Relaxed structures from a DFT study of an O vacancy near the interface of SiO2 on Si0.75Ge0.25(001) strained to Si

They can include metastable forms and reference structures, such as a clean host or a free molecule. Learned potentials proposed many of the starting structures, and made any amorphous part.

A reaction's end (Ge20H8O68Si113), relaxed in r2SCAN:
209
Lattice="10.8886 0 0 0 10.8886 0 0.5327 0.1803 30.2467" pbc="T T T"
O 2.83 8.178 0.147
O 8.342 2.688 0.225
Si 4.421 4.074 0.631
Si 1.682 7.074 0.588
Si 3.953 9.3 0.616
Si 1.291 1.257 0.685
Si 7.269 1.539 0.74
Si 7.461 7.355 0.732
Si 9.161 9.071 0.725
Si 9.46 3.745 0.835
Si 2.827 5.385 1.83
Si 2.838 0.027 1.946
Si 8.331 5.505 1.939
Si 0.109 8.179 1.947
Si 5.592 8.182 1.922
Si 5.702 2.741 2.041
Si 8.307 10.825 2.069
Si 0.05 2.566 2.172
Si 4.207 6.761 3.236
Si 4.216 1.394 3.303
Si 1.499 4.052 3.293
Si 1.472 9.546 3.316
Si 7.005 4.141 3.374
Si 9.698 6.794 3.352
Si 6.855 9.54 3.38
Si 9.607 1.254 3.509
Si 2.868 8.165 4.622
Si 2.875 2.754 4.686
Ge 0.137 5.4 4.73
Ge 5.535 5.438 4.718
Si 8.295 8.181 4.684
Si 8.309 2.749 4.756
Ge 0.125 10.806 4.822
Ge 5.509 10.904 4.758
Ge 1.509 1.399 6.122
Ge 6.916 1.414 6.146
Si 4.18 4.083 6.129
Si 9.653 4.062 6.15
Ge 1.523 6.837 6.095
Ge 6.932 6.844 6.117
Si 4.143 9.505 6.103
Si 9.598 9.476 6.166
Si 11.003 2.734 7.526
Si 5.535 2.763 7.519
Si 8.292 5.437 7.487
Si 2.854 5.457 7.507
Si 5.526 8.207 7.49
Si 10.991 8.155 7.501
Si 2.834 10.879 7.496
Si 8.278 10.895 7.514
Si 4.163 1.395 8.836
Si 1.46 9.528 8.848
Si 9.616 1.388 8.881
Si 1.491 4.089 8.859
Si 6.93 4.1 8.863
Si 9.63 6.803 8.85
Si 4.177 6.857 8.871
Si 6.891 9.552 8.857
Si 2.86 2.763 10.228
Ge 10.978 5.421 10.242
Ge 5.553 5.474 10.236
Si 2.818 8.219 10.247
Si 8.268 8.183 10.178
Ge 5.498 10.927 10.235
Ge 10.977 10.88 10.248
Si 8.277 2.768 10.258
Ge 1.5 1.403 11.632
Si 4.187 4.124 11.629
Si 9.566 9.505 11.59
Si 4.129 9.594 11.649
Ge 6.855 1.447 11.66
Si 9.622 4.093 11.677
Ge 1.465 6.825 11.652
Ge 6.943 6.862 11.658
Si 8.2 10.854 12.929
Si 11.008 2.744 13.009
Si 2.876 5.464 13.026
Si 10.871 8.14 12.979
Si 5.518 8.261 12.961
Si 5.506 2.856 13.086
Si 8.297 5.472 13.065
Si 2.817 10.943 13.089
Si 9.564 1.323 14.206
Si 4.221 6.917 14.338
Si 1.357 9.477 14.266
Si 1.516 4.092 14.366
Si 6.86 9.562 14.365
Si 4.144 1.515 14.458
Si 6.937 4.179 14.469
Si 9.573 6.85 14.492
Si 2.759 8.223 15.637
Si 10.829 10.785 15.554
Ge 5.6 0.171 15.733
Si 8.363 2.714 15.658
Ge 11.06 5.464 15.762
Ge 5.713 5.766 15.82
Si 8.167 8.248 15.829
Si 2.984 3.017 15.907
O 0.982 0.945 16.262
Si 3.929 9.831 16.831
Si 10.049 3.686 16.958
Si 7.266 1.239 17.089
Si 4.148 4.641 17.068
Si 1.765 6.639 17.078
Si 9.342 9.799 17.076
Si 0.765 2.052 17.423
O 2.282 2.646 17.403
Ge 6.766 7.235 17.536
H 2.993 10.748 17.534
O 2.968 5.66 17.615
O 8.3 10.962 17.621
H 9.578 4.078 18.299
O 6.722 2.078 18.377
O 4.931 4.047 18.372
O 0.996 7.235 18.382
Si 5.046 8.674 18.412
O 9.928 9.035 18.41
O 11.196 1.251 18.752
Si 6.247 3.45 19.093
O 7.466 4.531 19.139
Si 10.552 7.725 19.145
H 4.01 7.836 19.06
O 9.466 6.506 19.203
Si 7.894 6.088 19.421
O 5.678 9.779 19.466
Si 10.933 1.282 20.343
H 5.343 7.146 20.416
O 5.819 3.093 20.595
O 11.024 8.177 20.625
O 9.343 1.242 20.7
O 0.696 2.651 20.874
O 7.647 6.312 21.028
Si 5.591 10.383 20.961
O 0.693 10.814 20.967
O 4.609 0.769 21.109
O 3.272 2.977 21.316
O 7.048 10.915 21.375
Si 4.727 2.336 21.509
O 1.644 5.015 21.632
Si 10.91 9.47 21.59
Si 4.838 7.588 21.709
Si 8.569 0.292 21.772
Si 1.785 3.387 21.807
O 3.258 7.225 21.809
O 9.331 9.754 21.826
O 5.048 9.185 21.914
Si 2.418 6.074 22.579
Si 7.199 6.103 22.579
O 5.733 6.776 22.792
O 5.288 2.54 23.017
O 7.131 4.529 22.981
O 0.731 9.17 22.995
O 8.642 0.992 23.218
O 1.449 2.886 23.303
O 3.506 5.181 23.377
O 8.194 6.914 23.561
O 1.435 6.749 23.662
Si 6.272 3.486 23.893
H 1.932 3.248 24.053
Si 0.819 8.134 24.223
Si 8.103 1.168 24.722
O 7.213 2.518 24.777
O 5.395 4.357 24.935
Si 3.959 5.079 24.915
O 10.277 7.796 24.858
Si 8.801 7.204 25.03
O 7.235 10.737 25.133
O 1.712 8.811 25.366
O 2.795 4.143 25.559
O 4.034 6.531 25.602
O 9.38 1.384 25.692
O 8.814 5.771 25.794
O 8.001 8.312 25.907
O 5.482 8.771 25.931
Si 6.925 9.5 26.142
O 0.795 2.637 26.372
H 3.039 10.707 26.358
Si 4.587 7.621 26.665
Si 2.3 9.491 26.709
Si 10.192 2.175 26.84
Si 2.061 3.516 26.852
O 9.396 3.541 27.22
Si 9.01 5.118 27.259
O 3.326 8.383 27.342
O 3.128 2.565 27.598
O 6.95 10.142 27.638
O 5.287 4.123 27.656
O 1.108 9.889 27.737
O 1.646 4.741 27.81
O 5.469 6.797 27.755
O 5.402 1.418 27.95
O 10.196 5.973 27.983
O 10.371 1.125 28.065
O 7.629 5.271 28.074
Si 4.587 2.78 28.253
Si 6.048 5.399 28.332
Si 6.18 0.203 28.701
Si 0.619 5.489 28.804
Si 11.058 10.716 28.766
O 9.948 9.709 29.392
O 1.419 6.707 29.498
H 7.704 7.31 29.543
O 5.12 10.178 29.519
O 7.246 0.911 29.68
O 4.447 3.069 29.843
O 10.983 4.413 29.88
O 5.778 5.333 29.935
H 2.335 2.42 29.974
O 1.012 0.312 30.053

A reaction's end (Ge20H8O68Si113), relaxed in r2SCAN:
209
Lattice="10.8886 0 0 0 10.8886 0 0.5327 0.1803 30.2467" pbc="T T T"
O 2.83 8.197 0.14
O 8.34 2.714 0.237
Si 4.401 4.12 0.61
Si 1.667 7.107 0.584
Si 3.954 9.318 0.615
Si 1.299 1.28 0.693
Si 7.259 1.571 0.746
Si 9.156 9.114 0.734
Si 9.456 3.788 0.815
Si 7.465 7.387 0.755
Si 2.819 5.416 1.837
Si 5.592 8.205 1.94
Si 2.842 0.04 1.959
Si 5.686 2.775 2.032
Si 8.335 5.529 1.958
Si 0.107 8.207 1.958
Si 8.298 10.855 2.085
Si 0.06 2.611 2.158
Si 4.228 1.405 3.317
Si 1.511 4.07 3.312
Si 4.214 6.773 3.254
Si 1.484 9.555 3.337
Si 7.008 4.151 3.384
Si 9.713 6.807 3.371
Si 6.864 9.552 3.405
Si 9.626 1.282 3.506
Si 2.886 2.758 4.707
Ge 5.544 5.443 4.74
Si 2.881 8.17 4.652
Si 8.308 8.185 4.71
Si 8.32 2.755 4.772
Ge 0.151 5.409 4.759
Ge 0.134 10.822 4.833
Ge 5.519 10.91 4.788
Ge 1.549 6.83 6.132
Ge 6.954 6.835 6.148
Si 4.165 9.495 6.142
Ge 1.53 1.392 6.152
Ge 6.944 1.407 6.176
Si 4.203 4.074 6.157
Si 9.671 4.055 6.179
Si 9.623 9.476 6.19
Si 2.88 5.44 7.547
Si 8.312 5.422 7.527
Si 11.015 8.149 7.535
Si 5.551 8.186 7.536
Si 2.853 10.866 7.536
Si 0.134 2.719 7.563
Si 5.559 2.751 7.553
Si 8.304 10.881 7.551
Si 4.196 1.372 8.878
Si 9.648 1.362 8.93
Si 1.524 4.062 8.902
Si 6.959 4.074 8.912
Si 4.212 6.82 8.926
Si 9.663 6.783 8.888
Si 1.487 9.507 8.899
Si 6.928 9.527 8.902
Si 8.306 8.151 10.231
Si 2.891 2.727 10.28
Si 8.307 2.735 10.311
Ge 5.581 5.424 10.31
Ge 11.013 5.395 10.283
Si 2.853 8.189 10.295
Ge 11.004 10.849 10.314
Ge 5.534 10.899 10.281
Ge 1.545 1.363 11.698
Ge 6.898 1.399 11.725
Si 4.226 4.046 11.715
Si 9.666 4.057 11.722
Ge 1.514 6.779 11.702
Ge 6.989 6.82 11.713
Si 9.606 9.456 11.666
Si 4.175 9.556 11.699
Si 10.932 8.086 13.048
Si 5.567 8.223 13.015
Si 8.232 10.802 13.009
Si 11.051 2.713 13.068
Si 2.922 5.415 13.09
Si 8.345 5.422 13.122
Si 5.538 2.756 13.195
Si 2.869 10.892 13.156
Si 9.618 1.275 14.261
Si 1.435 9.414 14.338
Si 1.564 4.051 14.441
Si 4.285 6.867 14.392
Si 6.985 4.119 14.523
Si 6.884 9.507 14.459
Si 4.191 1.387 14.608
Si 9.632 6.789 14.556
Si 10.902 10.732 15.595
Si 8.376 2.628 15.713
Si 2.826 8.136 15.721
Ge 11.099 5.404 15.861
Ge 5.784 5.725 15.874
Si 8.226 8.193 15.88
Si 3.03 2.956 15.981
Ge 5.585 10.868 15.957
O 1.075 0.862 16.324
Si 10.076 3.596 16.992
Si 4.223 4.588 17.109
Si 9.418 9.742 17.11
Si 7.305 1.141 17.173
Si 1.838 6.57 17.157
Si 3.991 9.532 17.165
Si 0.805 1.987 17.457
O 2.312 2.607 17.476
Ge 6.891 7.149 17.624
O 3.059 5.608 17.694
O 8.393 10.905 17.679
H 3.048 10.506 17.774
H 9.649 3.941 18.36
O 5.049 3.997 18.383
O 10.028 8.97 18.423
O 6.808 2.001 18.466
O 1.169 7.249 18.482
O 11.181 1.201 18.776
Si 5.263 8.495 18.837
Si 6.341 3.395 19.14
O 9.665 6.403 19.148
O 7.585 4.444 19.206
Si 10.671 7.688 19.184
Si 8.097 5.989 19.406
O 5.94 9.898 19.479
H 2.613 9.247 19.908
H 2.679 9.932 20.184
Si 10.871 1.303 20.355
O 5.84 3.083 20.627
O 9.279 1.265 20.706
O 11.027 8.185 20.686
O 0.636 2.682 20.849
O 4.579 0.792 21.046
O 7.955 6.281 21.011
Si 5.627 10.454 20.976
O 0.625 10.862 21.03
Si 4.66 7.725 21.104
O 3.234 2.996 21.218
O 3.142 7.232 21.438
Si 4.68 2.353 21.475
O 6.989 0.136 21.604
O 1.617 5.027 21.555
Si 10.862 9.499 21.621
Si 1.759 3.41 21.747
Si 8.558 0.329 21.83
O 4.991 9.188 21.781
O 9.268 9.76 21.803
O 5.597 6.64 21.869
Si 7.044 6.103 22.345
Si 2.421 6.145 22.403
O 6.959 4.558 22.84
O 5.162 2.548 23.011
O 0.675 9.26 23.048
O 8.767 1.007 23.275
O 1.47 2.916 23.254
O 3.538 5.335 23.261
O 1.467 6.833 23.502
O 7.597 6.976 23.6
Si 6.179 3.52 23.82
H 1.915 3.333 23.999
Si 0.641 8.064 24.129
O 10.018 7.588 24.358
Si 8.096 1.244 24.718
O 7.195 2.588 24.662
Si 3.912 5.175 24.819
O 5.317 4.391 24.88
Si 8.558 7.205 24.888
O 7.197 10.832 25.125
O 2.71 4.284 25.469
O 4.046 6.621 25.51
O 1.264 8.556 25.523
O 8.671 5.82 25.738
O 9.318 1.473 25.751
O 8.018 8.412 25.842
O 5.478 8.838 25.929
H 2.736 10.574 25.952
Si 6.917 9.578 26.122
O 0.758 2.739 26.365
Si 4.549 7.69 26.617
Si 2.097 9.427 26.606
Si 2.043 3.622 26.792
Si 10.163 2.271 26.865
O 9.352 3.638 27.219
Si 8.963 5.217 27.214
O 3.248 8.441 27.228
O 3.147 2.675 27.492
O 5.338 4.163 27.631
O 6.951 10.202 27.626
O 5.387 6.848 27.733
O 1.648 4.821 27.792
O 1.087 9.976 27.75
O 10.195 6.058 27.885
O 5.365 1.451 27.955
O 10.373 1.222 28.092
O 7.616 5.411 28.079
Si 4.584 2.844 28.212
Si 6.026 5.474 28.317
Si 6.168 0.245 28.699
Si 0.586 5.561 28.759
Si 11.031 10.788 28.781
O 9.921 9.774 29.402
O 1.382 6.761 29.495
O 5.13 10.196 29.521
H 7.705 7.342 29.568
O 7.232 0.958 29.678
O 4.412 3.144 29.799
O 10.914 4.484 29.819
O 5.748 5.394 29.92
H 2.357 2.407 29.952
O 0.983 0.346 30.085

A reaction's end (Ge20H8O68Si113), relaxed in r2SCAN:
209
Lattice="10.8886 0 0 0 10.8886 0 0.5327 0.1803 30.2467" pbc="T T T"
O 2.829 8.199 0.144
O 8.339 2.713 0.239
Si 4.403 4.123 0.614
Si 1.667 7.108 0.589
Si 3.953 9.32 0.618
Si 1.299 1.279 0.697
Si 9.155 9.114 0.735
Si 7.258 1.571 0.751
Si 9.455 3.786 0.817
Si 7.466 7.385 0.755
Si 2.82 5.417 1.84
Si 5.592 8.204 1.939
Si 2.84 0.038 1.962
Si 5.683 2.773 2.035
Si 8.332 5.526 1.959
Si 0.104 8.207 1.96
Si 8.296 10.853 2.088
Si 0.059 2.611 2.16
Si 4.226 1.402 3.319
Si 1.51 4.069 3.313
Si 4.214 6.774 3.255
Si 1.481 9.552 3.339
Si 7.006 4.148 3.386
Si 9.71 6.805 3.372
Si 6.862 9.55 3.406
Si 9.624 1.28 3.507
Si 2.883 2.754 4.707
Ge 5.541 5.441 4.739
Si 2.878 8.166 4.653
Si 8.304 8.182 4.71
Si 8.317 2.751 4.773
Ge 0.146 5.405 4.759
Ge 0.131 10.818 4.834
Ge 5.515 10.906 4.79
Ge 1.544 6.826 6.131
Ge 6.95 6.831 6.148
Si 4.161 9.492 6.144
Ge 1.526 1.388 6.151
Ge 6.94 1.403 6.177
Si 4.199 4.07 6.154
Si 9.667 4.051 6.18
Si 9.619 9.471 6.189
Si 2.875 5.433 7.544
Si 8.306 5.418 7.527
Si 11.009 8.144 7.534
Si 5.546 8.18 7.537
Si 2.846 10.862 7.537
Si 8.299 10.874 7.55
Si 5.552 2.747 7.552
Si 11.018 2.712 7.562
Si 4.19 1.368 8.877
Si 9.643 1.354 8.928
Si 1.52 4.054 8.9
Si 6.951 4.069 8.909
Si 4.207 6.812 8.924
Si 9.656 6.779 8.887
Si 1.479 9.501 8.898
Si 6.924 9.52 8.902
Si 8.299 8.144 10.234
Si 2.884 2.719 10.282
Si 8.298 2.726 10.303
Ge 5.575 5.417 10.311
Ge 11.007 5.387 10.277
Si 2.845 8.181 10.289
Ge 10.993 10.839 10.315
Ge 5.528 10.894 10.276
Ge 1.538 1.348 11.697
Ge 6.893 1.391 11.722
Si 4.22 4.039 11.717
Si 9.657 4.047 11.708
Ge 1.505 6.772 11.695
Ge 6.981 6.812 11.717
Si 9.594 9.449 11.674
Si 4.171 9.546 11.687
Si 10.923 8.073 13.048
Si 5.558 8.223 13.013
Si 8.214 10.794 13.019
Si 11.031 2.698 13.054
Si 2.912 5.413 13.084
Si 8.341 5.405 13.115
Si 2.866 10.87 13.148
Si 5.534 2.744 13.192
Si 9.604 1.267 14.266
Si 1.434 9.396 14.335
Si 1.541 4.04 14.411
Si 4.274 6.871 14.386
Si 6.984 4.104 14.52
Si 6.861 9.505 14.477
Si 4.189 1.361 14.597
Si 9.62 6.774 14.553
Si 10.9 10.719 15.581
Si 8.363 2.611 15.731
Si 2.818 8.126 15.738
Ge 11.09 5.384 15.848
Ge 5.788 5.731 15.845
Si 3.01 2.935 15.922
Si 8.211 8.178 15.877
Ge 5.561 10.861 15.998
O 1.076 0.842 16.314
Si 10.077 3.581 16.99
Si 4.235 4.541 17.026
Si 1.844 6.524 17.145
Si 9.433 9.709 17.095
Si 7.317 1.109 17.205
Si 3.956 9.52 17.212
Si 0.814 1.979 17.439
O 2.319 2.603 17.434
Ge 6.865 7.143 17.62
O 3.075 5.551 17.65
O 8.412 10.868 17.677
H 2.997 10.46 17.858
O 5.1 3.849 18.221
H 9.673 3.932 18.363
O 10.073 8.934 18.392
O 6.882 1.94 18.543
O 1.181 7.169 18.489
O 11.21 1.205 18.769
Si 5.251 8.486 18.866
Si 6.361 3.366 19.099
O 9.65 6.391 19.15
O 7.584 4.44 19.155
Si 10.688 7.651 19.174
Si 8.078 5.986 19.386
O 5.978 9.88 19.471
H 3.844 5.462 19.869
H 4.367 5.232 20.338
Si 10.923 1.285 20.352
O 5.808 3.175 20.591
O 9.335 1.25 20.719
O 11.053 8.158 20.669
O 0.665 2.673 20.856
Si 5.661 10.484 20.948
O 4.637 0.84 20.965
O 7.898 6.28 20.985
O 0.69 10.824 20.983
Si 4.638 7.782 21.157
O 3.233 2.988 21.262
Si 4.699 2.381 21.453
O 3.115 7.33 21.533
O 7.031 0.132 21.587
O 1.638 5.05 21.553
Si 10.908 9.479 21.598
Si 8.599 0.314 21.831
Si 1.76 3.429 21.764
O 4.965 9.267 21.777
O 9.318 9.751 21.797
O 5.593 6.738 21.957
Si 7.038 6.14 22.356
Si 2.417 6.169 22.43
O 6.944 4.594 22.847
O 5.211 2.538 22.982
O 0.72 9.239 23.025
O 8.788 0.983 23.283
O 1.436 2.965 23.273
O 3.547 5.348 23.264
O 1.447 6.801 23.55
O 7.654 6.997 23.59
Si 6.193 3.525 23.815
H 1.877 3.384 24.021
Si 0.666 8.079 24.143
O 10.038 7.645 24.411
O 7.224 2.6 24.646
Si 8.107 1.244 24.717
Si 3.917 5.174 24.822
O 5.308 4.364 24.882
Si 8.578 7.226 24.903
O 7.194 10.844 25.132
O 2.706 4.294 25.471
O 4.065 6.615 25.522
O 1.317 8.601 25.511
O 8.684 5.833 25.742
O 9.324 1.472 25.756
O 8.009 8.419 25.855
O 5.474 8.847 25.932
H 2.787 10.603 26.014
Si 6.912 9.587 26.127
O 0.763 2.739 26.366
Si 4.559 7.691 26.626
Si 2.127 9.445 26.628
Si 2.045 3.626 26.794
Si 10.168 2.273 26.868
O 9.36 3.642 27.217
Si 8.971 5.221 27.215
O 3.259 8.435 27.247
O 3.152 2.681 27.489
O 5.341 4.171 27.635
O 6.946 10.208 27.632
O 5.404 6.856 27.742
O 1.65 4.821 27.798
O 1.096 9.976 27.762
O 10.2 6.062 27.89
O 5.368 1.46 27.959
O 10.379 1.225 28.096
O 7.624 5.408 28.081
Si 4.586 2.851 28.214
Si 6.035 5.477 28.323
Si 6.164 0.25 28.704
Si 0.589 5.561 28.764
Si 11.034 10.79 28.787
O 9.92 9.775 29.402
O 1.384 6.761 29.5
O 5.123 10.203 29.524
H 7.711 7.34 29.567
O 7.23 0.958 29.684
O 4.408 3.152 29.8
O 10.914 4.483 29.822
O 5.757 5.395 29.926
H 2.359 2.401 29.952
O 0.978 0.345 30.096

A reaction's end (Ge20H8O68Si113), relaxed in r2SCAN:
209
Lattice="10.8886 0 0 0 10.8886 0 0.5327 0.1803 30.2467" pbc="T T T"
O 2.83 8.179 0.147
O 8.342 2.689 0.225
Si 4.42 4.075 0.632
Si 1.682 7.075 0.589
Si 3.952 9.3 0.616
Si 1.291 1.257 0.685
Si 7.269 1.54 0.74
Si 7.461 7.356 0.732
Si 9.161 9.072 0.725
Si 9.46 3.745 0.834
Si 2.827 5.386 1.83
Si 2.837 0.028 1.947
Si 8.331 5.505 1.939
Si 0.109 8.179 1.947
Si 5.592 8.183 1.922
Si 5.702 2.741 2.041
Si 8.306 10.825 2.069
Si 0.05 2.566 2.171
Si 4.207 6.761 3.236
Si 4.216 1.395 3.303
Si 1.499 4.052 3.293
Si 1.472 9.546 3.316
Si 7.005 4.142 3.374
Si 9.698 6.794 3.352
Si 6.855 9.54 3.38
Si 9.607 1.255 3.509
Si 2.868 8.165 4.622
Si 2.875 2.754 4.686
Ge 0.137 5.4 4.73
Ge 5.535 5.439 4.718
Si 8.295 8.181 4.684
Si 8.309 2.749 4.756
Ge 0.125 10.806 4.822
Ge 5.509 10.904 4.758
Ge 1.509 1.399 6.122
Ge 6.917 1.414 6.146
Si 4.18 4.083 6.129
Si 9.653 4.062 6.15
Ge 1.523 6.837 6.095
Ge 6.932 6.844 6.117
Si 4.143 9.505 6.103
Si 9.598 9.476 6.166
Si 11.003 2.734 7.526
Si 5.535 2.764 7.519
Si 8.292 5.437 7.487
Si 2.854 5.457 7.507
Si 5.526 8.207 7.49
Si 10.991 8.155 7.501
Si 2.834 10.879 7.496
Si 8.278 10.895 7.514
Si 4.163 1.395 8.836
Si 1.46 9.528 8.848
Si 9.616 1.388 8.881
Si 1.491 4.089 8.859
Si 6.93 4.1 8.863
Si 9.63 6.803 8.85
Si 4.178 6.857 8.87
Si 6.891 9.552 8.857
Si 2.861 2.762 10.229
Ge 10.978 5.421 10.242
Ge 5.553 5.475 10.236
Si 2.818 8.219 10.247
Si 8.268 8.182 10.178
Ge 5.498 10.927 10.235
Ge 10.977 10.88 10.248
Si 8.277 2.768 10.258
Ge 1.5 1.403 11.632
Si 4.187 4.123 11.629
Si 9.567 9.504 11.59
Si 4.129 9.594 11.649
Ge 6.855 1.447 11.66
Si 9.622 4.093 11.677
Ge 1.465 6.824 11.651
Ge 6.943 6.862 11.658
Si 8.2 10.854 12.928
Si 11.008 2.744 13.009
Si 2.876 5.464 13.026
Si 10.872 8.14 12.978
Si 5.518 8.261 12.961
Si 5.507 2.855 13.086
Si 8.298 5.472 13.065
Si 2.817 10.943 13.089
Si 9.564 1.323 14.206
Si 4.221 6.917 14.338
Si 1.357 9.476 14.266
Si 1.516 4.092 14.366
Si 6.86 9.562 14.365
Si 4.144 1.516 14.458
Si 6.938 4.179 14.469
Si 9.574 6.85 14.492
Si 2.759 8.223 15.638
Si 10.829 10.784 15.553
Ge 5.6 0.171 15.733
Si 8.363 2.714 15.658
Ge 11.06 5.465 15.762
Ge 5.714 5.766 15.82
Si 8.167 8.248 15.828
Si 2.984 3.017 15.908
O 0.982 0.946 16.261
Si 3.929 9.832 16.831
Si 10.049 3.687 16.958
Si 7.267 1.239 17.089
Si 4.148 4.642 17.068
Si 1.765 6.639 17.078
Si 9.343 9.798 17.076
Si 0.765 2.052 17.423
O 2.281 2.646 17.404
Ge 6.767 7.234 17.535
H 2.994 10.748 17.535
O 2.969 5.66 17.615
O 8.3 10.962 17.621
H 9.578 4.079 18.299
O 6.723 2.078 18.378
O 4.932 4.047 18.371
O 0.996 7.234 18.383
Si 5.047 8.675 18.411
O 9.928 9.034 18.409
O 11.196 1.249 18.751
Si 6.248 3.45 19.092
O 7.466 4.531 19.139
Si 10.552 7.724 19.146
H 4.01 7.838 19.06
O 9.466 6.505 19.204
Si 7.894 6.088 19.422
O 5.681 9.779 19.465
Si 10.933 1.281 20.343
H 5.339 7.141 20.414
O 5.818 3.094 20.594
O 11.024 8.177 20.625
O 9.344 1.24 20.7
O 0.696 2.651 20.872
O 7.646 6.313 21.028
Si 5.592 10.381 20.96
O 0.695 10.813 20.967
O 4.612 0.768 21.108
O 3.271 2.974 21.318
O 7.049 10.912 21.376
Si 4.728 2.335 21.509
O 1.644 5.013 21.631
Si 10.912 9.47 21.591
Si 4.835 7.586 21.707
Si 8.569 0.292 21.773
Si 1.784 3.385 21.807
O 3.255 7.225 21.811
O 9.334 9.754 21.831
O 5.048 9.183 21.911
Si 2.417 6.073 22.58
Si 7.198 6.103 22.579
O 5.731 6.775 22.792
O 5.29 2.539 23.016
O 7.131 4.529 22.981
O 0.735 9.169 22.994
O 8.64 0.995 23.218
O 1.447 2.882 23.302
O 3.505 5.18 23.377
O 8.191 6.915 23.561
O 1.431 6.746 23.662
Si 6.273 3.486 23.893
H 1.933 3.241 24.053
Si 0.818 8.132 24.223
Si 8.102 1.169 24.723
O 7.214 2.52 24.779
O 5.394 4.358 24.934
Si 3.958 5.079 24.915
O 10.275 7.798 24.856
Si 8.8 7.205 25.029
O 7.234 10.739 25.133
O 1.712 8.807 25.368
O 2.796 4.143 25.559
O 4.034 6.532 25.602
O 9.38 1.383 25.693
O 8.813 5.773 25.795
O 8 8.314 25.907
O 5.481 8.772 25.93
Si 6.923 9.501 26.142
O 0.795 2.638 26.37
H 3.037 10.707 26.357
Si 4.587 7.622 26.664
Si 2.299 9.49 26.709
Si 10.192 2.176 26.839
Si 2.06 3.517 26.852
O 9.397 3.542 27.219
Si 9.01 5.119 27.259
O 3.326 8.383 27.343
O 3.127 2.566 27.599
O 6.949 10.144 27.638
O 5.285 4.124 27.656
O 1.107 9.889 27.737
O 1.644 4.743 27.808
O 5.47 6.798 27.754
O 5.4 1.42 27.95
O 10.194 5.975 27.985
O 10.372 1.126 28.065
O 7.629 5.27 28.074
Si 4.586 2.781 28.253
Si 6.048 5.399 28.332
Si 6.179 0.204 28.7
Si 0.618 5.489 28.804
Si 11.058 10.717 28.766
O 9.947 9.71 29.393
O 1.419 6.707 29.498
H 7.704 7.31 29.543
O 5.12 10.179 29.519
O 7.246 0.912 29.68
O 4.447 3.071 29.843
O 10.984 4.413 29.88
O 5.777 5.334 29.935
H 2.335 2.42 29.974
O 1.014 0.313 30.052
